Relaxed structures from a DFT study of CO adsorbed on Mo(321) precovered with 10.8 N per nm²

They can include metastable forms and reference structures, such as a clean host or a free molecule. Learned potentials proposed many of the starting structures, and made any amorphous part.

A slab (Mo66N12), relaxed in rev-vdW-DF2 with the first 30 atoms held:
78
Lattice="9.9571 0 0 -1.9914 11.1768 0 0 0 22.5" pbc="T T F"
Mo 0 0 6
Mo 7.966 1.863 6
Mo 5.974 3.726 6
Mo 3.983 5.588 6
Mo 1.991 7.451 6
Mo 0 9.314 6
Mo 2.987 0.532 6.841
Mo 0.996 2.395 6.841
Mo 8.961 4.258 6.841
Mo 6.97 6.121 6.841
Mo 4.978 7.983 6.841
Mo 2.987 9.846 6.841
Mo 5.974 1.065 7.683
Mo 3.983 2.927 7.683
Mo 1.991 4.79 7.683
Mo 0 6.653 7.683
Mo 7.966 8.516 7.683
Mo 5.974 10.379 7.683
Mo 8.961 1.597 8.525
Mo 6.97 3.46 8.525
Mo 4.978 5.322 8.525
Mo 2.987 7.185 8.525
Mo 0.996 9.048 8.525
Mo -0.996 10.911 8.525
Mo 3.983 0.266 9.366
Mo 1.991 2.129 9.366
Mo 0 3.992 9.366
Mo 7.966 5.854 9.366
Mo 5.974 7.717 9.366
Mo 3.983 9.58 9.366
Mo 6.975 0.786 10.168
Mo 4.984 2.648 10.168
Mo 2.993 4.511 10.168
Mo 1.001 6.374 10.168
Mo -0.99 8.236 10.168
Mo 6.975 10.1 10.168
Mo 0.027 1.331 11.064
Mo 7.992 3.195 11.064
Mo 6.001 5.057 11.064
Mo 4.009 6.92 11.064
Mo 2.018 8.782 11.064
Mo 0.027 10.645 11.064
Mo 3.006 1.835 11.954
Mo 1.014 3.698 11.954
Mo -0.978 5.561 11.955
Mo 6.988 7.424 11.954
Mo 4.997 9.287 11.954
Mo 3.006 11.15 11.954
Mo 8.073 0.483 12.643
Mo 6.082 2.346 12.643
Mo 4.089 4.208 12.644
Mo 2.097 6.07 12.644
Mo 0.106 7.933 12.643
Mo 8.073 9.797 12.643
Mo 0.865 1.092 13.81
Mo 8.834 2.955 13.81
Mo 6.839 4.818 13.811
Mo 4.848 6.68 13.811
Mo 2.856 8.543 13.811
Mo 0.866 10.405 13.811
N 7.313 1.62 14.18
N 5.32 3.482 14.181
N 3.328 5.344 14.181
N 1.336 7.207 14.181
N -0.653 9.07 14.18
N 7.313 10.934 14.18
Mo 5.858 0.13 14.421
Mo 3.865 1.991 14.421
Mo 1.872 3.854 14.423
Mo -0.12 5.718 14.423
Mo 7.848 7.582 14.422
Mo 5.857 9.444 14.421
N 3.958 0.081 15.118
N 1.967 1.944 15.119
N -0.025 3.807 15.121
N 7.94 5.67 15.12
N 5.948 7.533 15.118
N 3.957 9.395 15.117

A slab (Mo66N12), relaxed in rev-vdW-DF2 with the first 30 atoms held:
78
Lattice="9.9571 0 0 -1.9914 11.1768 0 0 0 22.5" pbc="T T F"
Mo 0 0 6
Mo 7.966 1.863 6
Mo 5.974 3.726 6
Mo 3.983 5.588 6
Mo 1.991 7.451 6
Mo 0 9.314 6
Mo 2.987 0.532 6.841
Mo 0.996 2.395 6.841
Mo 8.961 4.258 6.841
Mo 6.97 6.121 6.841
Mo 4.978 7.983 6.841
Mo 2.987 9.846 6.841
Mo 5.974 1.065 7.683
Mo 3.983 2.927 7.683
Mo 1.991 4.79 7.683
Mo 0 6.653 7.683
Mo 7.966 8.516 7.683
Mo 5.974 10.379 7.683
Mo 8.961 1.597 8.525
Mo 6.97 3.46 8.525
Mo 4.978 5.322 8.525
Mo 2.987 7.185 8.525
Mo 0.996 9.048 8.525
Mo -0.996 10.911 8.525
Mo 3.983 0.266 9.366
Mo 1.991 2.129 9.366
Mo 0 3.992 9.366
Mo 7.966 5.854 9.366
Mo 5.974 7.717 9.366
Mo 3.983 9.58 9.366
Mo 6.962 0.788 10.174
Mo 4.977 2.642 10.179
Mo 2.991 4.508 10.165
Mo 1.001 6.379 10.174
Mo -0.992 8.232 10.174
Mo 6.97 10.099 10.16
Mo 6.013 5.052 11.039
Mo 0.009 1.323 11.085
Mo 7.993 3.206 11.063
Mo 4.008 6.897 11.06
Mo 2.025 8.788 11.064
Mo 0.045 10.641 11.074
Mo 1.022 3.725 11.885
Mo -0.954 5.572 11.946
Mo 4.97 9.234 11.926
Mo 3.007 1.839 12.032
Mo 6.982 7.422 11.958
Mo 3.002 11.138 11.966
Mo 7.951 0.433 12.621
Mo 4.122 4.227 12.639
Mo 8.032 9.78 12.633
Mo 6.056 2.332 12.685
Mo 2.106 6.089 12.665
Mo 0.116 7.953 12.666
Mo 0.76 10.509 13.616
Mo 0.573 1.031 13.672
Mo 8.883 2.948 13.789
Mo 6.908 4.922 13.752
Mo 4.843 6.652 13.818
Mo 2.807 8.672 13.833
N 2.437 1.52 14.195
N 7.385 1.667 14.175
N 5.436 3.655 14.181
N 3.303 5.313 14.184
N 1.356 7.251 14.19
N -0.653 9.134 14.179
N 7.18 10.879 14.201
Mo 1.95 3.69 14.278
Mo -0.074 5.722 14.435
Mo 7.846 7.64 14.438
Mo 5.815 9.394 14.392
Mo 5.99 0.238 14.684
Mo 4.249 2.128 14.696
N 0.144 3.801 15.065
N 8.028 5.716 15.101
N 5.937 7.503 15.128
N 3.891 9.515 15.158
N 5.12 1.215 16.055

A slab (Mo66N12), relaxed in rev-vdW-DF2 with the first 30 atoms held:
78
Lattice="9.9571 0 0 -1.9914 11.1768 0 0 0 22.5" pbc="T T F"
Mo 0 0 6
Mo 7.966 1.863 6
Mo 5.974 3.726 6
Mo 3.983 5.588 6
Mo 1.991 7.451 6
Mo 0 9.314 6
Mo 2.987 0.532 6.841
Mo 0.996 2.395 6.841
Mo 8.961 4.258 6.841
Mo 6.97 6.121 6.841
Mo 4.978 7.983 6.841
Mo 2.987 9.846 6.841
Mo 5.974 1.065 7.683
Mo 3.983 2.927 7.683
Mo 1.991 4.79 7.683
Mo 0 6.653 7.683
Mo 7.966 8.516 7.683
Mo 5.974 10.379 7.683
Mo 8.961 1.597 8.525
Mo 6.97 3.46 8.525
Mo 4.978 5.322 8.525
Mo 2.987 7.185 8.525
Mo 0.996 9.048 8.525
Mo -0.996 10.911 8.525
Mo 3.983 0.266 9.366
Mo 1.991 2.129 9.366
Mo 0 3.992 9.366
Mo 7.966 5.854 9.366
Mo 5.974 7.717 9.366
Mo 3.983 9.58 9.366
Mo 6.991 0.778 10.19
Mo 5.007 2.646 10.163
Mo 2.989 4.51 10.156
Mo 0.978 6.388 10.171
Mo -1.019 8.26 10.229
Mo 6.995 10.075 10.202
Mo 0.027 1.322 11.045
Mo 3.987 6.915 11.044
Mo 0.035 10.62 11.047
Mo 8.017 3.186 11.06
Mo 6.012 5.069 11.08
Mo 1.994 8.784 11.079
Mo 3.034 1.811 11.885
Mo 1.006 3.683 11.922
Mo 8.969 5.527 11.924
Mo 4.991 9.298 11.916
Mo 3.029 11.152 11.923
Mo 7.014 7.452 12.04
Mo 8.084 0.464 12.638
Mo 4.019 4.143 12.626
Mo 1.969 6.027 12.611
Mo 6.11 2.36 12.657
Mo -0.007 7.901 12.72
Mo 8.045 9.935 12.89
Mo 1.091 1.249 13.528
Mo 4.594 6.542 13.542
Mo 6.779 4.933 13.585
Mo 1.017 10.486 13.746
Mo 8.822 2.998 13.811
Mo 2.769 8.487 13.792
N 5.343 3.528 14.143
N 6.51 6.976 14.147
N 7.371 1.585 14.175
N 3.206 5.295 14.201
N 1.31 7.197 14.173
N -0.38 9.256 14.244
Mo 5.95 0.062 14.365
Mo 3.905 2.039 14.435
Mo 5.582 8.917 14.391
Mo 1.784 3.926 14.475
Mo -0.125 5.827 14.667
N 7.253 9.739 14.814
Mo 8.166 7.928 14.852
N 2.026 2.044 15.042
N 4.087 0.178 15.09
N -0.166 3.911 15.163
N 3.872 9.364 15.162
N -0.858 6.848 16.06

A slab (Mo66N12), relaxed in rev-vdW-DF2 with the first 30 atoms held:
78
Lattice="9.9571 0 0 -1.9914 11.1768 0 0 0 22.5" pbc="T T F"
Mo 0 0 6
Mo 7.966 1.863 6
Mo 5.974 3.726 6
Mo 3.983 5.588 6
Mo 1.991 7.451 6
Mo 0 9.314 6
Mo 2.987 0.532 6.841
Mo 0.996 2.395 6.841
Mo 8.961 4.258 6.841
Mo 6.97 6.121 6.841
Mo 4.978 7.983 6.841
Mo 2.987 9.846 6.841
Mo 5.974 1.065 7.683
Mo 3.983 2.927 7.683
Mo 1.991 4.79 7.683
Mo 0 6.653 7.683
Mo 7.966 8.516 7.683
Mo 5.974 10.379 7.683
Mo 8.961 1.597 8.525
Mo 6.97 3.46 8.525
Mo 4.978 5.322 8.525
Mo 2.987 7.185 8.525
Mo 0.996 9.048 8.525
Mo -0.996 10.911 8.525
Mo 3.983 0.266 9.366
Mo 1.991 2.129 9.366
Mo 0 3.992 9.366
Mo 7.966 5.854 9.366
Mo 5.974 7.717 9.366
Mo 3.983 9.58 9.366
Mo 6.958 0.779 10.176
Mo 4.984 2.654 10.167
Mo 2.985 4.521 10.162
Mo 1.002 6.375 10.177
Mo -0.992 8.236 10.167
Mo 6.972 10.103 10.162
Mo 0.006 1.329 11.064
Mo 7.999 3.203 11.056
Mo 5.999 5.045 11.055
Mo 4.016 6.91 11.054
Mo 2.029 8.792 11.069
Mo 0.034 10.651 11.07
Mo 2.999 1.852 11.909
Mo 1.038 3.706 11.942
Mo 6.987 7.416 11.936
Mo 4.984 9.263 11.947
Mo -0.982 5.556 11.963
Mo 2.998 11.174 11.997
Mo 8.05 0.471 12.643
Mo 4.072 4.184 12.642
Mo 0.089 7.921 12.642
Mo 8.039 9.782 12.627
Mo 6.073 2.324 12.661
Mo 2.115 6.107 12.665
Mo 0.796 10.348 13.594
Mo 0.809 1.086 13.811
Mo 8.919 2.957 13.766
Mo 6.794 4.847 13.825
Mo 4.895 6.639 13.784
Mo 2.777 8.696 13.866
N 7.388 1.68 14.174
N 5.296 3.475 14.155
N 3.336 5.359 14.18
N 1.339 7.25 14.184
N -0.676 9.081 14.181
N 7.297 10.931 14.184
Mo 1.891 3.863 14.408
Mo -0.126 5.751 14.443
Mo 7.841 7.579 14.405
Mo 5.878 9.428 14.409
Mo 3.897 1.968 14.555
Mo 5.974 0.255 14.658
N 2.016 1.895 15.083
N 0.013 3.844 15.103
N 7.928 5.647 15.122
N 5.934 7.537 15.112
N 3.964 9.515 15.127
N 4.979 1.161 15.899

A slab (CMo66N12O), relaxed in rev-vdW-DF2 with the first 30 atoms held:
80
Lattice="9.9571 0 0 -1.9914 11.1768 0 0 0 25" pbc="T T F"
Mo 0 0 6
Mo 7.966 1.863 6
Mo 5.974 3.726 6
Mo 3.983 5.588 6
Mo 1.991 7.451 6
Mo 0 9.314 6
Mo 2.987 0.532 6.841
Mo 0.996 2.395 6.841
Mo 8.961 4.258 6.841
Mo 6.97 6.121 6.841
Mo 4.978 7.983 6.841
Mo 2.987 9.846 6.841
Mo 5.974 1.065 7.683
Mo 3.983 2.927 7.683
Mo 1.991 4.79 7.683
Mo 0 6.653 7.683
Mo 7.966 8.516 7.683
Mo 5.974 10.379 7.683
Mo 8.961 1.597 8.525
Mo 6.97 3.46 8.525
Mo 4.978 5.322 8.525
Mo 2.987 7.185 8.525
Mo 0.996 9.048 8.525
Mo -0.996 10.911 8.525
Mo 3.983 0.266 9.366
Mo 1.991 2.129 9.366
Mo 0 3.992 9.366
Mo 7.966 5.854 9.366
Mo 5.974 7.717 9.366
Mo 3.983 9.58 9.366
Mo 6.962 0.79 10.174
Mo 4.977 2.645 10.179
Mo 2.981 4.511 10.164
Mo 0.983 6.391 10.169
Mo -1.008 8.224 10.184
Mo 6.974 10.091 10.175
Mo 6.021 5.048 11.023
Mo 0.018 1.306 11.09
Mo 7.988 3.182 11.051
Mo 3.996 6.898 11.081
Mo 2.016 8.786 11.062
Mo 0.055 10.642 11.05
Mo 0.995 3.7 11.876
Mo 8.966 5.529 11.944
Mo 4.958 9.272 11.864
Mo 3.021 11.159 11.944
Mo 3.012 1.87 12.019
Mo 6.962 7.383 12.038
Mo 7.943 0.417 12.634
Mo 4.131 4.234 12.641
Mo 1.991 6.067 12.621
Mo 6.085 2.392 12.706
Mo 0.087 7.979 12.709
Mo 8.069 9.791 12.655
Mo 0.878 10.651 13.572
Mo 0.575 1.021 13.687
Mo 4.529 6.616 13.684
Mo 8.871 2.916 13.81
Mo 2.824 8.615 13.817
Mo 6.971 5.138 13.864
N 2.472 1.514 14.192
N 7.37 1.658 14.19
N 5.484 3.755 14.173
N 3.168 5.258 14.19
N 6.326 7.222 14.154
N 1.348 7.274 14.199
N -0.482 9.333 14.185
N 7.153 10.874 14.187
Mo 1.934 3.639 14.261
Mo 5.907 9.246 14.313
Mo 0.01 5.616 14.391
Mo 6.008 0.19 14.65
Mo 4.293 2.181 14.684
Mo 8.208 7.778 14.715
N 0.119 3.709 15.096
N 4.053 9.461 15.105
N 8.2 5.851 15.243
N 5.139 1.2 16.001
C 7.726 8.948 16.307
O 7.56 9.57 17.272

A slab (CMo66N12O), relaxed in rev-vdW-DF2 with the first 30 atoms held:
80
Lattice="9.9571 0 0 -1.9914 11.1768 0 0 0 25" pbc="T T F"
Mo 0 0 6
Mo 7.966 1.863 6
Mo 5.974 3.726 6
Mo 3.983 5.588 6
Mo 1.991 7.451 6
Mo 0 9.314 6
Mo 2.987 0.532 6.841
Mo 0.996 2.395 6.841
Mo 8.961 4.258 6.841
Mo 6.97 6.121 6.841
Mo 4.978 7.983 6.841
Mo 2.987 9.846 6.841
Mo 5.974 1.065 7.683
Mo 3.983 2.927 7.683
Mo 1.991 4.79 7.683
Mo 0 6.653 7.683
Mo 7.966 8.516 7.683
Mo 5.974 10.379 7.683
Mo 8.961 1.597 8.525
Mo 6.97 3.46 8.525
Mo 4.978 5.322 8.525
Mo 2.987 7.185 8.525
Mo 0.996 9.048 8.525
Mo -0.996 10.911 8.525
Mo 3.983 0.266 9.366
Mo 1.991 2.129 9.366
Mo 0 3.992 9.366
Mo 7.966 5.854 9.366
Mo 5.974 7.717 9.366
Mo 3.983 9.58 9.366
Mo 6.966 0.784 10.166
Mo 4.96 2.648 10.173
Mo 2.987 4.504 10.194
Mo 0.999 6.375 10.171
Mo -1.011 8.244 10.18
Mo 6.962 10.1 10.201
Mo 6.037 5.083 11.04
Mo 0.032 10.647 11.039
Mo 0.044 1.327 11.07
Mo 7.958 3.168 11.062
Mo 4.044 6.904 11.063
Mo 1.992 8.743 11.079
Mo 0.969 3.718 11.893
Mo 8.968 5.539 11.881
Mo 2.955 11.105 11.859
Mo 2.977 1.837 12.015
Mo 7.011 7.455 12.018
Mo 4.989 9.28 11.955
Mo 0.003 7.905 12.643
Mo 8.009 0.479 12.651
Mo 5.951 2.303 12.659
Mo 4.194 4.25 12.681
Mo 2.08 6.035 12.68
Mo 8.117 9.838 12.714
Mo 4.741 6.88 13.586
Mo 0.635 1.37 13.683
Mo 8.486 2.921 13.665
Mo 2.509 8.463 13.712
Mo 6.978 5.069 13.845
Mo 0.995 10.615 13.89
N 2.57 1.652 14.068
N 7.125 1.542 14.227
N 5.583 3.727 14.155
N 3.459 5.464 14.194
N 1.165 7.107 14.246
N 4.41 8.92 14.198
N -0.428 9.248 14.198
Mo 3.924 10.97 14.24
N 7.356 11.123 14.182
Mo -0.02 5.406 14.288
N 0.313 3.392 14.443
Mo 2.306 3.753 14.364
Mo 6.269 9.494 14.609
Mo 4.391 2.158 14.821
Mo 8.222 7.78 14.787
N 8.172 5.888 15.166
N 4.317 0.225 15.278
N 7.194 8.722 16.032
C 3.956 3.402 16.348
O 3.796 4.071 17.289

A slab (CMo66N12O), relaxed in rev-vdW-DF2 with the first 30 atoms held:
80
Lattice="9.9571 0 0 -1.9914 11.1768 0 0 0 25" pbc="T T F"
Mo 0 0 6
Mo 7.966 1.863 6
Mo 5.974 3.726 6
Mo 3.983 5.588 6
Mo 1.991 7.451 6
Mo 0 9.314 6
Mo 2.987 0.532 6.841
Mo 0.996 2.395 6.841
Mo 8.961 4.258 6.841
Mo 6.97 6.121 6.841
Mo 4.978 7.983 6.841
Mo 2.987 9.846 6.841
Mo 5.974 1.065 7.683
Mo 3.983 2.927 7.683
Mo 1.991 4.79 7.683
Mo 0 6.653 7.683
Mo 7.966 8.516 7.683
Mo 5.974 10.379 7.683
Mo 8.961 1.597 8.525
Mo 6.97 3.46 8.525
Mo 4.978 5.322 8.525
Mo 2.987 7.185 8.525
Mo 0.996 9.048 8.525
Mo -0.996 10.911 8.525
Mo 3.983 0.266 9.366
Mo 1.991 2.129 9.366
Mo 0 3.992 9.366
Mo 7.966 5.854 9.366
Mo 5.974 7.717 9.366
Mo 3.983 9.58 9.366
Mo 6.956 0.789 10.176
Mo 4.974 2.643 10.18
Mo 2.991 4.509 10.168
Mo 0.999 6.381 10.169
Mo -0.994 8.231 10.169
Mo 6.968 10.102 10.159
Mo 6.008 5.054 11.039
Mo 0.002 1.323 11.083
Mo 7.982 3.203 11.068
Mo 4.008 6.899 11.057
Mo 2.025 8.789 11.058
Mo 0.044 10.643 11.068
Mo 1.014 3.724 11.88
Mo -0.952 5.574 11.945
Mo 4.976 9.236 11.918
Mo 2.996 1.846 12.042
Mo 6.99 7.427 11.955
Mo 2.999 11.144 11.96
Mo 7.948 0.442 12.623
Mo 4.119 4.214 12.637
Mo 8.028 9.788 12.625
Mo 6.046 2.327 12.711
Mo 2.101 6.085 12.663
Mo 0.115 7.964 12.66
Mo 0.78 10.522 13.599
Mo 0.568 1.028 13.677
Mo 8.889 2.943 13.789
Mo 6.916 4.935 13.759
Mo 4.861 6.65 13.798
Mo 2.816 8.676 13.816
N 2.454 1.474 14.163
N 7.384 1.67 14.189
N 5.446 3.67 14.172
N 3.317 5.345 14.157
N 1.355 7.259 14.177
N -0.651 9.143 14.165
N 7.171 10.875 14.199
Mo 1.94 3.715 14.309
Mo -0.06 5.721 14.427
Mo 7.861 7.64 14.439
Mo 5.818 9.382 14.389
Mo 5.997 0.244 14.716
Mo 4.205 2.187 14.795
N 0.13 3.794 15.075
N 8.035 5.715 15.105
N 5.956 7.492 15.118
N 3.911 9.481 15.136
N 5.159 1.094 16.085
C 3.632 3.483 16.259
O 3.485 4.171 17.179

A slab (CMo66N12O), relaxed in rev-vdW-DF2 with the first 30 atoms held:
80
Lattice="9.9571 0 0 -1.9914 11.1768 0 0 0 25" pbc="T T F"
Mo 0 0 6
Mo 7.966 1.863 6
Mo 5.974 3.726 6
Mo 3.983 5.588 6
Mo 1.991 7.451 6
Mo 0 9.314 6
Mo 2.987 0.532 6.841
Mo 0.996 2.395 6.841
Mo 8.961 4.258 6.841
Mo 6.97 6.121 6.841
Mo 4.978 7.983 6.841
Mo 2.987 9.846 6.841
Mo 5.974 1.065 7.683
Mo 3.983 2.927 7.683
Mo 1.991 4.79 7.683
Mo 0 6.653 7.683
Mo 7.966 8.516 7.683
Mo 5.974 10.379 7.683
Mo 8.961 1.597 8.525
Mo 6.97 3.46 8.525
Mo 4.978 5.322 8.525
Mo 2.987 7.185 8.525
Mo 0.996 9.048 8.525
Mo -0.996 10.911 8.525
Mo 3.983 0.266 9.366
Mo 1.991 2.129 9.366
Mo 0 3.992 9.366
Mo 7.966 5.854 9.366
Mo 5.974 7.717 9.366
Mo 3.983 9.58 9.366
Mo 6.963 0.789 10.177
Mo 4.972 2.631 10.186
Mo 2.993 4.502 10.168
Mo 1.001 6.378 10.17
Mo -0.991 8.234 10.166
Mo 6.963 10.1 10.165
Mo 6.01 5.051 11.039
Mo 0.027 10.637 11.029
Mo 0.017 1.331 11.095
Mo 7.992 3.204 11.066
Mo 4.015 6.896 11.056
Mo 2.028 8.787 11.051
Mo 1.03 3.733 11.88
Mo -0.951 5.582 11.948
Mo 6.988 7.429 11.948
Mo 4.973 9.233 11.925
Mo 2.987 11.118 11.99
Mo 3.001 1.771 12.077
Mo 7.958 0.425 12.626
Mo 4.117 4.217 12.637
Mo 0.127 7.973 12.646
Mo 8.079 9.795 12.636
Mo 6.048 2.322 12.688
Mo 2.107 6.107 12.666
Mo 0.588 1.049 13.679
Mo 6.911 4.918 13.741
Mo 8.885 2.955 13.777
Mo 4.853 6.652 13.804
Mo 2.777 8.716 13.868
Mo 0.773 10.491 13.869
N 2.434 1.616 14.215
N 7.396 1.671 14.17
N 5.442 3.661 14.177
N 3.31 5.328 14.174
N 1.349 7.257 14.186
N -0.706 9.049 14.189
N 7.202 10.873 14.189
Mo 1.945 3.718 14.28
Mo -0.077 5.741 14.447
Mo 7.827 7.615 14.441
Mo 5.811 9.397 14.388
Mo 5.991 0.257 14.698
Mo 4.257 2.159 14.73
N 0.139 3.825 15.059
N 8.02 5.69 15.107
N 5.934 7.501 15.127
N 3.941 9.522 15.171
C 0.92 10.226 15.883
N 5.168 1.266 16.075
O 0.923 10.018 17.016

A slab (Mo66N12), relaxed in rev-vdW-DF2 with the first 30 atoms held:
78
Lattice="9.9571 0 0 -1.9914 11.1768 0 0 0 25" pbc="T T F"
Mo 0 0 6
Mo 7.966 1.863 6
Mo 5.974 3.726 6
Mo 3.983 5.588 6
Mo 1.991 7.451 6
Mo 0 9.314 6
Mo 2.987 0.532 6.841
Mo 0.996 2.395 6.841
Mo 8.961 4.258 6.841
Mo 6.97 6.121 6.841
Mo 4.978 7.983 6.841
Mo 2.987 9.846 6.841
Mo 5.974 1.065 7.683
Mo 3.983 2.927 7.683
Mo 1.991 4.79 7.683
Mo 0 6.653 7.683
Mo 7.966 8.516 7.683
Mo 5.974 10.379 7.683
Mo 8.961 1.597 8.525
Mo 6.97 3.46 8.525
Mo 4.978 5.322 8.525
Mo 2.987 7.185 8.525
Mo 0.996 9.048 8.525
Mo -0.996 10.911 8.525
Mo 3.983 0.266 9.366
Mo 1.991 2.129 9.366
Mo 0 3.992 9.366
Mo 7.966 5.854 9.366
Mo 5.974 7.717 9.366
Mo 3.983 9.58 9.366
Mo 6.974 0.784 10.163
Mo 4.956 2.649 10.159
Mo 2.987 4.5 10.192
Mo 0.995 6.375 10.174
Mo -1.012 8.244 10.183
Mo 6.966 10.103 10.203
Mo 7.973 3.175 11.048
Mo 6.039 5.084 11.045
Mo 0.066 1.329 11.076
Mo 4.039 6.908 11.064
Mo 1.993 8.741 11.078
Mo 0.04 10.646 11.055
Mo 0.992 3.717 11.889
Mo -0.985 5.532 11.893
Mo 2.964 11.106 11.856
Mo 7.005 7.457 12.018
Mo 4.986 9.279 11.963
Mo 3 1.832 12.059
Mo 5.976 2.329 12.614
Mo -0.013 7.906 12.645
Mo 8.013 0.488 12.652
Mo 4.188 4.279 12.678
Mo 2.064 6.044 12.673
Mo 8.104 9.844 12.725
Mo 4.719 6.872 13.598
Mo 0.61 1.388 13.72
Mo 8.485 2.929 13.694
Mo 2.489 8.462 13.721
Mo 6.944 5.036 13.834
Mo 0.967 10.565 13.902
N 2.514 1.661 14.141
N 7.095 1.555 14.219
N 5.528 3.717 14.188
N 3.433 5.447 14.211
N 1.149 7.104 14.247
N 4.394 8.9 14.201
N -0.474 9.224 14.216
Mo 3.92 10.967 14.214
N 7.341 11.126 14.199
Mo 2.255 3.752 14.333
Mo -0.034 5.4 14.303
Mo 4.407 2.064 14.597
N 0.267 3.378 14.584
Mo 6.247 9.494 14.61
Mo 8.178 7.752 14.779
N 8.136 5.862 15.161
N 4.277 0.181 15.256
N 7.15 8.689 16.031
